Relaxed structures: amorphous Ta58Zn31Ti11 oxide

A learned potential made each cell by melting and quenching, and DFT then relaxed it at 0 K.

A cell of the glass, with its volume free (O69Ta20Ti4Zn11), relaxed in r2SCAN+rVV10:
104
Lattice="10.9741 0 0 0 10.9741 0 0 0 10.9741" pbc="T T T"
O 10.641 6.416 0.043
Ta 4.23 3.429 0.415
Ta 9.571 2.141 0.504
O 2.749 10.702 0.701
O 6.328 5.948 0.807
O 7.342 9.023 0.909
Zn 8.037 5.006 1.112
O 1.836 6.934 1.233
Zn 7.522 10.938 1.253
O 9.638 0.372 1.49
O 4.53 9.308 1.628
Ta 5.608 7.524 1.658
O 8.152 3.073 1.833
O 10.721 2.914 1.904
Ti 10.789 6.747 1.894
O 3.039 4.162 1.95
O 10.357 8.599 2.032
O 5.177 2.941 2.106
O 9.079 6.227 2.137
O 4.12 6.758 2.344
Zn 8.397 8.096 2.317
Ta 3.134 10.308 2.664
O 1.253 10.653 2.704
Ti 2.598 5.713 2.792
O 7.018 0.8 2.877
Ta 10.423 10.364 2.976
Ta 6.777 2.986 3.107
O 0.745 5.751 3.134
O 3.843 0.88 3.205
O 6.676 7.664 3.176
Zn 3.548 2.808 3.469
O 6.739 4.73 3.6
Ta 10.827 2.91 3.781
O 8.585 9.86 3.751
O 10.251 1.122 3.89
O 1.694 3.073 4.206
O 3.016 9.266 4.232
O 9.529 4.116 4.327
O 3.264 5.542 4.474
O 10.836 9.102 4.608
Ta 7.283 0.21 4.698
Zn 6.525 6.27 4.726
O 6.63 2.167 4.842
O 8.581 6.832 5.192
O 5.591 10.628 5.335
O 3.894 2.599 5.425
Zn 1.558 8.598 5.407
Ti 9.192 8.575 5.409
Zn 3.692 10.691 5.62
O 2.088 0.628 5.703
O 5.39 7.526 5.768
O 8.549 0.978 5.882
Ti 9.428 5.265 5.869
O 7.582 9.455 5.855
O 0.079 2.529 5.963
Ta 2.142 2.393 6.136
O 5.482 4.957 6.081
Zn 5.637 3.06 6.318
O 0.091 5.506 6.267
Ta 3.746 5.725 6.352
O 2.564 7.253 6.439
O 8.462 3.79 6.687
Ta 5.911 8.99 6.751
O 2.591 4.317 6.931
Ta 9.6 1.984 7.113
O 9.725 8.627 7.068
O 1.296 9.516 7.2
O 4.221 9.635 7.238
O 5.594 1.851 7.786
O 10.206 0.428 7.909
Zn 0.849 4.701 7.885
Zn 2.841 8.46 7.907
O 9.136 5.848 8.016
O 1.88 1.956 8.094
O 4.411 6.307 8.206
O 10.37 3.405 8.335
O 6.349 7.976 8.324
Ta 10.838 9.632 8.371
O 6.927 10.414 8.358
O 8.089 2.192 8.495
Ta 8.544 4.217 8.69
O 6.701 4.752 8.974
O 0.344 7.82 9.083
Ta 6.516 1.197 9.208
O 3.493 0.099 9.351
O 1.752 5.335 9.463
Zn 9.488 7.078 9.497
Ta 5.707 6.236 9.573
O 9.082 9.257 9.6
Ta 1.852 1.125 9.751
Ta 7.25 9.017 9.85
O 0.878 10.448 9.779
O 2.845 8.321 9.865
O 7.623 7.075 10.04
Ta 1.476 6.883 10.331
O 0.086 1.835 10.431
O 5.487 2.367 10.463
O 4.383 5.037 10.479
O 5.815 10.54 10.465
O 8.954 3.909 10.582
O 5.277 8.012 10.6
Ta 3.999 9.752 10.616
O 7.978 1.173 10.743
O 2.755 2.43 10.856

A cell of the glass, with its volume free (O68Ta20Ti4Zn10), relaxed in r2SCAN+rVV10:
102
Lattice="10.8552 0 0 0 10.8552 0 0 0 10.8552" pbc="T T T"
O 2.861 4.22 0.035
O 1.458 2.076 0.109
Ta 3.506 6.085 0.135
O 8.066 10.767 0.178
Zn 10.375 4.16 0.509
O 5.316 10.235 0.535
O 0.649 8.672 0.835
O 3.981 1.557 0.887
O 8.84 2.907 0.97
O 5.104 5.941 1.015
O 10.552 0.392 1.146
Ta 10.324 7.2 1.127
O 9.036 5.603 1.184
Ta 7.073 5.843 1.272
O 6.664 1.785 1.392
Ta 2.442 9.018 1.357
Ta 2.536 2.832 1.67
O 2.874 7.181 1.835
O 0.908 3.843 1.895
Zn 8.756 10.479 2.013
Ta 5.425 0.421 2.132
O 7.199 7.448 2.171
O 3.783 10.009 2.403
O 6.787 4.374 2.46
O 3.942 3.687 2.588
O 1.96 1.479 2.84
Ti 8.196 2.8 2.831
O 0.057 6.677 2.844
O 9.373 8.8 2.792
O 1.506 9.582 2.998
O 6.789 10.34 3.049
Zn 0.077 0.868 3.062
O 9.019 1.214 3.22
Zn 0.106 4.813 3.428
Zn 2.873 6.387 3.599
O 4.455 1.085 3.657
O 9.259 3.938 3.812
O 4.677 5.747 3.95
Ta 7.785 8.266 3.939
O 6.68 2.365 4.026
Ta 5.322 3.851 3.969
Zn 0.205 8.398 3.995
Ta 2.821 10.845 4.037
O 1.8 4.815 4.357
O 5.994 7.884 4.485
O 0.919 0.309 4.779
O 8.529 6.844 4.805
O 1.794 7.369 4.817
O 3.446 9.277 4.96
Ti 6.952 0.529 5.143
O 6.481 4.866 5.221
O 8.077 9.777 5.164
Zn 8.46 4.914 5.323
O 4.066 3.451 5.363
Ta 5.425 6.529 5.691
O 3.125 0.744 5.842
Ta 2.531 4.395 6.029
O 10.742 8.581 6.02
O 1.347 2.853 6.159
O 5.562 10.754 6.156
O 3.698 5.985 6.252
O 7.7 1.412 6.359
Ti 1.265 7.485 6.483
Ta 1.181 1.027 6.588
Ta 4.008 9.835 6.697
Zn 9.382 9.778 6.656
O 10.205 0.709 6.838
O 5.174 8.201 6.824
O 0.847 5.682 6.966
O 8.668 4.076 7.101
O 6.474 6.04 7.429
O 2.763 8.223 7.434
Zn 9.057 2.189 7.453
O 2.039 10.427 7.573
O 2.716 4.267 7.992
O 8.402 9.478 8.238
Ta 7.697 5.069 8.492
O 1.032 1.729 8.559
Zn 5.239 7.424 8.58
O 9.266 6.13 8.683
O 0.777 7.634 8.669
Ti 0.174 5.864 8.786
O 4.116 9.944 8.754
O 3.603 1.947 9.131
Ta 1.981 9.089 9.058
Ta 2.138 3.143 9.308
O 7.449 3.33 9.336
O 4.175 6.069 9.325
O 0.269 10.016 9.377
O 9.39 1.559 9.515
O 0.322 4.112 9.468
O 6.169 1.072 9.596
O 6.266 8.325 9.844
Ta 7.851 9.186 9.921
Ta 4.424 0.484 10.066
O 7.108 5.703 10.208
Ta 0.152 0.793 10.251
O 2.931 7.975 10.429
Ta 7.688 1.869 10.542
O 2.474 10.381 10.685
O 0.536 6.168 10.807
O 8.985 8.045 10.852

A cell of the glass, with its volume free (O67Ta20Ti3Zn11), relaxed in r2SCAN+rVV10:
101
Lattice="10.8538 0 0 0 10.8538 0 0 0 10.8538" pbc="T T T"
Zn 9.593 9.88 0.011
Zn 0.383 1.937 0.073
O 2.571 10.057 0.531
O 1.155 3.714 0.659
O 9.584 5.474 0.752
Zn 4.564 6.748 0.751
O 8.75 8.352 0.798
O 10.256 0.558 0.872
Ta 8.092 6.631 0.886
O 3.294 1.736 0.958
Ta 3.123 3.711 1.015
O 6.454 0.91 1.171
O 1.934 7.83 1.404
O 6.231 6.615 1.543
O 3.362 5.562 1.613
Ta 6.436 2.834 1.882
O 4.755 3.548 2.213
O 7.611 4.142 2.288
O 6.451 8.964 2.612
Ti 6.528 0.009 2.682
O 9.704 2.426 2.711
O 0.48 9.826 2.661
Ta 10.232 0.521 2.812
Zn 3.079 0.994 2.788
O 1.182 1.543 2.833
O 8.177 6.684 2.916
O 8.491 10.503 2.898
O 2.165 4.021 3.004
Ti 1.402 8.324 3
Zn 8.963 8.64 3.194
O 4.693 10.768 3.334
Ta 0.387 3.317 3.356
O 6.752 1.702 3.529
O 4.538 6.855 3.503
Ta 6.413 7.368 3.59
O 10.542 7.666 3.627
Ta 3.248 5.519 3.694
O 2.911 8.932 3.77
O 10.279 4.909 3.856
Zn 8.176 4.745 4.017
O 3.573 2.248 4.205
O 1.792 6.557 4.187
O 10.347 0.446 4.788
O 6.45 5.602 4.756
O 7.898 8.152 4.862
Ta 4.01 9.872 4.966
O 0.459 2.807 5.144
O 5.568 8.686 5.134
Ta 10.691 6.508 5.167
O 8.606 3.243 5.3
O 3.918 4.741 5.289
O 2.211 10.831 5.274
Zn 7.333 1.716 5.457
Ta 4.102 2.319 5.905
O 5.918 3.159 5.903
O 4.71 0.552 6.056
Ta 0.81 0.949 6.057
O 9.155 5.793 6.117
O 0.723 5.088 6.198
O 7.525 10.709 6.192
Ti 9.944 3.855 6.313
Ta 5.588 5.11 6.439
O 0.245 7.827 6.387
O 3.396 8.798 6.527
Ta 7.197 8.919 6.497
O 2.341 2.096 6.786
O 6.837 6.664 6.938
Zn 1.581 9.025 7.051
O 10.246 2.084 7.261
O 4.372 6.336 7.406
O 0.437 10.513 7.377
O 4.281 3.529 7.693
O 8.549 8.249 7.73
Zn 1.043 6.117 7.834
O 8.908 4.085 7.917
O 5.755 8.905 7.873
Ta 8.21 5.961 8.113
O 6.495 4.643 8.178
Ta 4.133 8.028 8.172
Zn 9.933 9.447 8.25
Zn 2.451 3.2 8.414
O 2.067 7.611 8.439
O 7.139 2.08 8.453
Ta 9.024 2.055 8.735
O 1.034 4.33 8.777
O 10.026 6.168 8.899
O 3.083 9.8 8.979
Ta 5.642 3.064 9.14
O 9.183 0.251 9.221
O 4.708 1.384 9.427
O 1.739 1.548 9.548
O 7.567 6.365 9.881
O 0.266 9.029 9.889
Ta 3.152 0.507 10.124
O 9.78 3.02 10.134
O 3.965 7.693 10.12
O 3.897 3.935 10.214
Ta 0.102 5.067 10.294
Ta 1.959 8.389 10.388
O 1.283 6.422 10.519
O 6.419 3.341 10.822

A cell of the glass, with its volume free (O69Ta20Ti4Zn11), relaxed in r2SCAN+rVV10:
104
Lattice="11.0081 0 0 0 11.0081 0 0 0 11.0081" pbc="T T T"
O 7.3 1.271 0.024
Ta 10.479 1.401 0.019
Ta 1.414 4.762 0.343
O 0.009 6.141 0.329
O 4.894 6.88 0.421
Ta 4.698 8.795 0.393
Zn 6.237 5.388 0.478
O 3.703 1.672 0.694
O 0.091 3.478 0.784
O 0.98 0.503 0.963
O 6.532 8.897 1.186
Ta 2.754 0.198 1.361
O 9.761 1.685 1.832
O 9.071 4.922 1.836
O 2.425 4.965 1.832
O 8.137 10.546 1.778
O 3.846 9.49 1.939
O 6.182 5.012 2.305
O 8.853 7.711 2.417
Zn 10.783 3.271 2.926
Ta 7.632 9.013 2.923
O 1.826 7.669 2.956
Ti 8.931 0.947 3.228
O 2.559 0.176 3.274
O 1.574 2.685 3.317
Ti 9.446 6.166 3.316
O 0.167 5.185 3.411
O 7.285 1.723 3.487
Ta 1.985 5.972 3.537
O 6.108 7.775 3.558
Zn 2.781 9.19 3.641
O 3.947 5.818 3.728
O 9.393 10.168 3.777
Ta 5.817 5.805 3.876
O 6.212 10.28 3.913
O 4.567 1.716 3.96
O 7.959 5.847 4.213
O 9.897 1.999 4.39
Ta 2.743 1.978 4.499
O 10.201 7.278 4.739
Ta 6.116 0.983 4.775
O 7.881 8.716 4.953
O 0.873 9.512 5.111
O 3.936 9.051 5.204
Ta 10.102 9.059 5.219
O 6.089 4.423 5.263
O 2.034 6.177 5.409
O 3.052 3.516 5.531
Ta 5.986 8.711 5.522
O 7.921 0.88 5.809
O 5.388 6.936 5.837
O 9.456 4.043 5.943
Zn 7.747 5.071 6.011
O 2.199 0.97 6.075
Zn 3.478 7.219 6.126
Zn 2.405 9.984 6.197
Ta 9.229 2.191 6.326
O 5.782 10.622 6.321
O 5.368 2.009 6.478
Zn 4.697 3.956 6.466
Zn 2.002 4.909 6.861
O 9.638 9.592 6.99
O 10.572 1.237 7.125
O 6.894 8.483 7.3
Zn 7.835 10.285 7.295
O 0.961 3.406 7.394
O 2.528 8.264 7.437
Zn 10.178 4.95 7.458
O 8.395 6.039 7.5
O 0.691 6.204 7.708
O 3.81 5.243 7.789
Ta 1.399 1.676 7.853
O 8.177 2.704 7.874
Ta 5.201 0.837 7.978
O 3.957 10.444 8.116
O 1.265 10.616 8.165
O 3.312 1.846 8.521
O 6.979 0.398 8.621
Ta 7.73 7.289 8.749
Zn 10.394 9.748 8.847
O 9.73 7.741 8.949
Ta 2.537 9.367 8.944
O 5.993 6.464 8.962
O 5.536 2.345 9.261
O 10.34 4.948 9.416
Ta 0.286 6.796 9.426
Ta 4.19 6.103 9.475
O 0.68 1.643 9.608
Ti 7.46 2.418 9.605
O 3.974 8.11 9.605
O 7.755 9.009 9.716
O 0.961 8.591 9.795
O 2.219 6.114 10.008
Ti 3.866 2.767 10.185
O 2.247 3.523 10.171
O 9.286 2.746 10.308
O 9.553 10.909 10.292
O 7.309 4.018 10.543
O 4.572 4.505 10.469
O 8.164 6.295 10.482
O 5.501 10.329 10.526
O 2.994 10.046 10.796
Ta 7.389 10.401 10.942
Ta 9.154 4.7 10.978

A cell of the glass, with its volume free (O68Ta20Ti4Zn10), relaxed in r2SCAN+rVV10:
102
Lattice="11.2006 0 0 0 11.2006 0 0 0 11.2006" pbc="T T T"
Ta 4.831 0.361 0.054
O 10.763 3.478 0.283
Ta 6.591 2.877 0.392
O 2.674 8.037 0.435
O 0.116 7.511 0.476
O 2.98 0.14 0.67
O 8.312 1.665 0.697
O 5.588 4.519 0.662
O 4.684 2.152 0.822
Ti 9.628 7.582 0.947
Ta 3.667 3.993 1.159
O 5.689 10.543 1.303
O 1.794 3.793 1.375
O 8.823 5.902 1.36
Zn 6.127 6.374 1.353
O 9.134 9.33 1.356
O 3.615 5.825 1.639
Zn 0.025 2.703 1.98
O 5.113 8.114 2.056
Ta 3.225 7.656 2.161
O 6.883 2.831 2.291
Zn 2.61 0.27 2.559
Zn 8.206 1.34 2.705
O 2.673 9.509 2.797
Ti 6.07 9.492 2.91
O 1.446 1.838 3.02
O 1.474 7.32 3.027
O 4.097 3.419 3.096
O 6.665 5.555 3.067
O 9.752 7.49 3.073
O 7.672 10.758 3.124
O 9.822 2.235 3.231
O 10.982 9.962 3.17
O 7.4 8.269 3.343
Ta 9.05 9.376 3.25
Ta 8.521 5.985 3.641
Ta 6.129 3.703 3.925
Ta 1.172 9.106 4.031
O 10.249 4.95 4.059
O 3.797 7.21 4.106
O 3.529 1.037 4.158
Zn 0.675 5.999 4.241
Ta 2.51 2.763 4.284
O 5.097 9.954 4.339
O 8.022 4.054 4.439
O 2.356 4.793 4.585
O 6.216 2.057 4.718
Ta 9.775 3.119 4.976
O 0.54 2.968 5.234
O 9.372 9.875 5.152
O 1.901 10.391 5.154
O 5.111 4.537 5.301
O 8.313 6.66 5.281
O 0.526 7.805 5.336
Ta 3.793 5.936 5.384
Ti 3.896 10.829 5.425
O 8.646 1.507 5.509
O 2.757 2.407 6.163
Ti 6.619 1.281 6.419
O 5.246 6.962 6.443
O 4.922 0.563 6.533
Ta 9.329 11.077 6.555
O 10.848 1.087 6.724
Zn 7.118 6.669 6.745
O 9.504 3.702 6.785
O 2.808 6.597 6.814
O 3.557 9.47 6.808
Zn 0.1 8.457 7.008
Ta 1.141 2.113 7.149
O 7.571 11.016 7.168
O 6.83 2.554 7.57
Ta 4.086 7.965 7.655
O 7.227 5.094 7.805
O 10.228 9.884 7.766
O 8.125 7.669 8.088
O 1.841 0.686 8.191
Ta 8.305 3.745 8.304
O 0.942 3.327 8.541
O 0.193 7.586 8.713
O 5.606 8.502 8.672
Zn 9.655 6.674 8.796
O 8.934 1.79 8.892
O 3.038 7.588 9.171
O 9.657 4.87 9.251
Ta 7.241 8.38 9.64
O 3.977 10.987 9.642
Zn 10.424 9.452 9.688
Ta 2.092 0.053 9.99
O 1.211 9.611 10.037
O 7.527 10.214 10.034
Ta 1.469 7.432 10.226
Ta 8.535 0.655 10.297
O 7.65 3.759 10.327
O 1.281 5.563 10.274
O 9.186 8 10.328
O 6.32 1.335 10.386
Ta 1.233 3.635 10.487
O 3.183 3.734 10.517
O 1.328 1.66 10.603
O 10.161 11.124 10.58
O 6.694 7.332 11.028
Zn 9.28 4.66 11.166

A cell of the glass, with its volume free (O69Ta20Ti4Zn11), relaxed in r2SCAN+rVV10:
104
Lattice="11.03 0 0 0 11.03 0 0 0 11.03" pbc="T T T"
O 6.875 2.816 0.062
Ta 8.077 4.334 0.14
O 2.214 8.586 0.159
O 9.831 3.238 0.319
O 1.526 3.401 0.305
Ta 9.541 8.411 0.35
Zn 5.931 9.131 0.412
Ta 5.2 2.053 0.466
O 6.171 0.212 0.697
O 6.644 5.446 0.753
Zn 3.287 7.417 1.217
O 10.375 9.813 1.314
O 5.152 7.607 1.369
Zn 1.771 4.852 1.54
O 10.912 1.487 1.806
O 8.868 7.303 1.797
O 2.847 10.85 1.756
O 8.492 4.301 2.069
O 5.339 1.908 2.366
Ta 10.019 3.246 2.414
Ta 5.937 6.159 2.367
Ta 6.73 0.197 2.538
O 8.243 10.087 2.473
O 8.493 1.493 2.598
O 0.257 4.521 2.612
O 2.541 6.239 2.58
Ta 9.939 0.044 2.732
O 4.959 4.722 2.877
O 5.615 9.774 3.059
Ti 2.349 0.419 3.363
O 10.869 7.975 3.362
O 7.319 6.271 3.645
O 2.333 2.276 3.681
Ta 9.1 7.323 3.695
O 0.681 10.589 3.698
Zn 5.441 3.135 3.923
O 4.863 7.257 4.007
O 2.736 8.524 3.958
Ti 3.096 6.523 4.216
O 10.004 2.74 4.254
O 6.798 0.795 4.381
O 3.65 10.893 4.443
Ti 0.91 8.729 4.618
Ta 4.564 9.137 4.623
O 9.284 0.119 4.671
O 7.223 3.403 4.705
O 8.226 8.618 4.672
O 9.548 5.871 4.839
Ta 8.407 1.94 5.017
O 3.292 4.9 5.035
Ta 2.678 3.115 5.342
Zn 7.732 5.167 5.262
O 1.51 6.872 5.37
Ti 7.753 10.167 5.623
O 4.561 2.651 5.652
O 6.001 9.748 5.736
Zn 0.136 5.511 5.824
O 10.65 8.651 5.891
O 1.077 3.849 6.086
O 1.928 9.675 6.105
O 4.08 8.308 6.413
O 2.202 1.622 6.498
O 7.46 0.959 6.604
Zn 5.38 1.201 6.745
O 9.202 2.545 6.697
Zn 2.315 7.561 6.989
O 7.116 5.314 7.109
O 8.515 9.811 7.218
Ta 1.984 10.997 7.337
Zn 11.01 3.135 7.528
O 10.167 4.995 7.529
O 4.169 10.895 7.481
Zn 5.622 4.177 7.611
Ta 10.233 9.052 7.746
O 0.127 10.797 7.666
O 9.037 7.425 7.872
O 6.194 2.439 8.141
O 0.74 7.891 8.236
Ta 8.082 1.992 8.309
O 3.891 4.327 8.296
Ta 8.645 5.674 8.288
Ta 4.436 9.119 8.311
O 6.184 8.732 8.444
O 3.269 7.566 8.772
O 10.146 2.111 9.031
O 1.589 2.68 9.035
O 1.415 5.402 8.995
O 2.412 10.063 8.956
Zn 7.683 9.712 9.147
O 8.142 3.823 9.163
O 7.914 0.547 9.368
O 9.857 9.275 9.626
Ta 2.728 4.139 9.707
Ta 1.583 7.119 9.841
O 8.724 5.931 10.221
O 4.461 9.551 10.263
Ta 0.305 2.149 10.527
O 3.866 0.997 10.586
O 1.066 0.435 10.669
O 11.003 7.227 10.859
O 7.728 8.802 10.918
Ta 2.747 10.49 10.87
O 4.177 3.555 10.99
O 2.696 5.851 10.988
